Relaxed point defects in Mg3Se2Te4Zn3 (P-4m2)

Each is one defect in a periodic cell, named by the atoms that it adds and removes. Nearby atoms may have rearranged, and its site needn't be the most stable one. Unless it was free, the lattice is the bulk crystal's, which may come from another functional.

One interstitial H atom (HMg15Se10Te20Zn15, charge +1), loosely relaxed in r2SCAN:
61
Lattice="-4.3307 -8.6615 0 -8.6615 4.3307 0 4.3307 0 -18.3087" pbc="T T T"
Mg -8.646 -4.33 -18.299
Mg -4.327 -4.336 -18.286
Mg 0.015 -4.331 -18.283
Mg -4.32 -0.001 -18.288
Mg 0.01 -0.002 -18.288
Se -4.325 -6.498 -16.881
Se 0.004 -6.5 -16.884
Se -4.332 -2.168 -16.885
Se 0.002 -2.167 -16.882
Se -4.321 2.168 -16.89
Mg -2.161 -6.498 -15.459
Mg -6.495 -2.169 -15.462
Mg -2.167 -2.173 -15.464
Mg 2.174 -2.167 -15.473
Mg -2.16 2.168 -15.465
Te -6.512 0.002 -13.753
Te -2.163 0 -13.755
Te 2.169 -0.011 -13.752
Te -6.5 -4.331 -13.741
Te -2.18 -4.333 -13.74
Zn -4.337 0.016 -12.276
Zn 0.005 -0.022 -12.261
Zn -8.664 -4.326 -12.247
Zn -4.344 -4.328 -12.23
Zn -0.01 -4.314 -12.247
Te -4.336 -6.528 -10.722
Te -8.708 -2.157 -10.714
Te -0.019 -2.168 -10.699
Te -4.341 -2.132 -10.725
Te -4.363 2.166 -10.715
Zn -6.549 -2.023 -9.266
Zn -2.197 2.011 -9.256
Zn -2.192 -6.449 -9.177
Zn -2.183 -2.18 -9.182
Zn -6.514 2.129 -9.197
H -4.933 -4.282 -8.726
Te -6.296 -4.343 -7.756
Te -10.858 -4.329 -7.683
Te -2.132 -4.324 -7.603
Te -6.491 0.016 -7.619
Te -2.17 -0.038 -7.624
Zn -8.639 0.042 -6.101
Zn -4.329 -0.026 -6.121
Zn -0.014 -0.006 -6.103
Zn -4.196 -4.339 -5.938
Zn -9.198 -4.319 -5.731
Te -4.297 2.135 -4.562
Te -8.637 2.177 -4.564
Te -4.307 -6.533 -4.536
Te -8.632 -2.121 -4.548
Te -4.316 -2.139 -4.536
Mg -6.467 -6.485 -2.799
Mg -10.807 -2.153 -2.793
Mg -6.467 -2.182 -2.794
Mg -2.134 -2.153 -2.819
Mg -6.483 2.145 -2.818
Se -10.808 -4.34 -1.424
Se -6.486 -4.334 -1.398
Se -2.154 -4.318 -1.407
Se -6.487 -0.009 -1.41
Se -2.156 0.007 -1.41

One interstitial H atom (HMg15Se10Te20Zn15, atomic moments summing to 0.6 μB), relaxed in r2SCAN:
61
Lattice="-4.3307 -8.6615 0 -8.6615 4.3307 0 4.3307 0 -18.3087" pbc="T T T"
Mg -0.01 -4.387 -18.278
Mg -4.289 -4.264 -18.275
Mg -0.016 0.019 -18.259
Se -0.001 -6.61 -16.959
Se -4.327 -6.455 -16.859
Se 0.004 -2.183 -16.87
Se -4.32 -2.082 -16.895
Se -4.325 2.164 -16.748
Mg -2.115 -6.513 -15.498
Mg -6.516 -2.16 -15.536
Mg -2.18 -2.149 -15.47
Mg 2.144 -2.161 -15.416
Mg -2.137 2.186 -15.411
Te -6.487 -4.286 -13.732
Te -2.146 -4.336 -13.75
Te -6.508 -0.022 -13.73
Te -2.162 -0.004 -13.71
Te 2.15 0.017 -13.709
Zn -8.655 -4.321 -12.228
Zn -4.318 -4.323 -12.241
Zn 0.005 -4.318 -12.208
Zn -4.344 0 -12.218
Zn -0.011 -0.004 -12.193
Te -4.344 -6.48 -10.685
Te -8.649 -2.16 -10.683
Te -4.323 -2.17 -10.686
Te 0.001 -2.161 -10.652
Te -4.33 2.181 -10.689
Zn -2.167 -6.488 -9.187
Zn -6.504 -6.45 -9.143
Zn -6.486 -2.175 -9.149
Zn -2.178 -2.143 -9.132
Zn -6.482 2.17 -9.14
Te -10.81 -4.303 -7.657
Te -2.19 -4.337 -7.653
Te -6.496 -4.31 -7.575
Te -6.444 -0.014 -7.64
Te -2.211 0.045 -7.632
Zn -8.651 -0.056 -6.18
Zn -0.007 0.089 -6.157
Zn -8.693 -4.368 -6.028
Zn -4.304 -4.264 -6.017
Zn -4.337 0.009 -5.975
Te 0.002 -2.155 -4.814
Te -4.376 -6.478 -4.563
Te -8.603 -2.148 -4.585
Te -4.109 -2.146 -4.478
Te -4.558 2.178 -4.488
Mg -6.611 -6.44 -2.857
Mg -10.811 -2.124 -2.863
Mg -6.391 -2.156 -2.85
Mg -1.708 -2.112 -2.562
Mg -6.948 2.203 -2.562
H -8.663 2.322 -1.543
Se -2.201 -4.356 -1.402
Se -6.483 -4.302 -1.425
Se -10.726 -4.226 -1.42
Se -6.463 -0.044 -1.399
Se -2.252 0.115 -1.41
Mg -8.653 4.067 -0.2
Mg -8.663 0.151 -0.059

One interstitial H atom (HMg30Se20Te40Zn30, charge -1), relaxed in r2SCAN:
121
Lattice="12.9922 4.3307 0 4.3307 -12.9922 0 4.3307 -4.3307 -18.3087" pbc="T T T"
Mg 8.656 -13.058 -18.292
Mg 17.28 -12.954 -18.292
Mg 8.68 -8.675 -18.305
Mg 17.323 -8.613 -18.302
Mg 8.701 -4.308 -18.298
Se 8.659 -15.29 -16.995
Se 12.996 -15.14 -16.862
Se 8.669 -10.854 -16.888
Se 12.989 -10.816 -16.884
Se 17.312 -10.785 -16.87
Se 8.669 -6.494 -16.883
Se 12.993 -6.486 -16.874
Se 17.326 -6.417 -16.933
Se 12.987 -2.145 -16.876
Se 17.323 -2.177 -16.739
Mg 10.766 -15.184 -15.518
Mg 6.478 -10.816 -15.492
Mg 10.822 -10.84 -15.455
Mg 15.154 -10.801 -15.45
Mg 19.541 -10.836 -15.523
Mg 10.831 -6.496 -15.452
Mg 15.19 -6.466 -15.486
Mg 6.524 -6.494 -15.418
Mg 10.825 -2.145 -15.443
Mg 15.133 -2.144 -15.412
Te 10.812 -13.022 -13.759
Te 19.491 -8.666 -13.774
Te 15.156 -12.969 -13.73
Te 6.511 -8.677 -13.726
Te 10.833 -8.665 -13.738
Te 15.161 -8.63 -13.742
Te 6.504 -4.313 -13.727
Te 10.823 -4.325 -13.735
Te 15.149 -4.329 -13.722
Te 15.152 0.041 -13.726
Zn 8.649 -12.989 -12.223
Zn 12.974 -12.994 -12.222
Zn 8.671 -8.657 -12.204
Zn 12.999 -8.662 -12.209
Zn 17.338 -8.66 -12.226
Zn 4.333 -4.315 -12.211
Zn 8.662 -4.333 -12.202
Zn 12.984 -4.328 -12.203
Zn 17.327 -4.326 -12.211
Zn 12.993 0.024 -12.203
Te 8.674 -10.826 -10.689
Te 12.982 -10.834 -10.685
Te 17.324 -10.81 -10.675
Te 4.336 -6.489 -10.691
Te 8.662 -6.494 -10.665
Te 12.982 -6.494 -10.682
Te 17.327 -6.495 -10.686
Te 8.648 -2.162 -10.686
Te 12.988 -2.154 -10.682
Te 4.335 -2.15 -10.68
Zn 6.5 -15.148 -9.151
Zn 6.509 -10.807 -9.166
Zn 15.156 -10.831 -9.156
Zn 15.15 -6.49 -9.162
Zn 10.81 -2.165 -9.163
Zn 15.165 -2.16 -9.16
Zn 10.824 -10.847 -9.138
Zn 6.487 -6.467 -9.142
Zn 10.829 -6.507 -9.133
Zn 6.495 -2.148 -9.137
Te 6.529 -12.967 -7.65
Te 15.138 -8.652 -7.651
Te 10.826 -12.991 -7.584
Te 10.854 -8.676 -7.609
Te 6.509 -8.646 -7.633
Te 6.465 -4.307 -7.604
Te 10.814 -4.326 -7.628
Te 15.162 -4.326 -7.632
Te 10.79 -0.008 -7.645
Te 15.173 0.002 -7.646
Zn 17.33 -8.614 -6.176
Zn 12.981 -0.029 -6.17
Zn 4.343 -8.654 -6.099
Zn 8.681 -8.658 -6.1
Zn 8.643 -4.312 -6.094
Zn 12.986 -4.327 -6.103
Zn 8.648 -13.032 -6.034
Zn 13.019 -8.73 -6.038
Zn 4.301 -4.245 -6.033
Zn 8.666 0.069 -6.03
Te 12.994 2.176 -4.775
Te 4.343 -10.823 -4.578
Te 8.708 -10.811 -4.573
Te 4.328 -6.482 -4.584
Te 8.659 -6.487 -4.576
Te 12.985 -6.492 -4.591
Te 8.617 -2.154 -4.567
Te 12.976 -2.156 -4.582
Te 4.14 -2.144 -4.455
Te 13.178 -10.823 -4.449
Mg 6.531 -10.776 -2.87
Mg 10.905 -10.819 -2.877
Mg 6.488 -6.475 -2.855
Mg 10.829 -6.495 -2.855
Mg 15.148 -6.451 -2.868
Mg 10.797 -2.17 -2.864
Mg 15.155 -2.16 -2.861
Mg 6.413 -2.15 -2.88
Mg 1.749 -2.123 -2.628
Mg 11.241 2.205 -2.63
H 12.992 2.3 -1.542
Se 10.802 -8.656 -1.425
Se 6.488 -8.63 -1.422
Se 15.053 -8.556 -1.42
Se 2.214 -4.372 -1.413
Se 6.507 -4.313 -1.426
Se 10.828 -4.333 -1.426
Se 15.155 -4.31 -1.422
Se 6.51 0.01 -1.43
Se 10.788 -0.048 -1.415
Se 2.266 0.11 -1.423
Mg 12.992 3.999 -0.25
Mg 12.995 0.176 -0.09
Mg 8.648 -8.659 -0.001
Mg 8.665 -4.315 -0.003
Mg 8.654 0.012 0.001
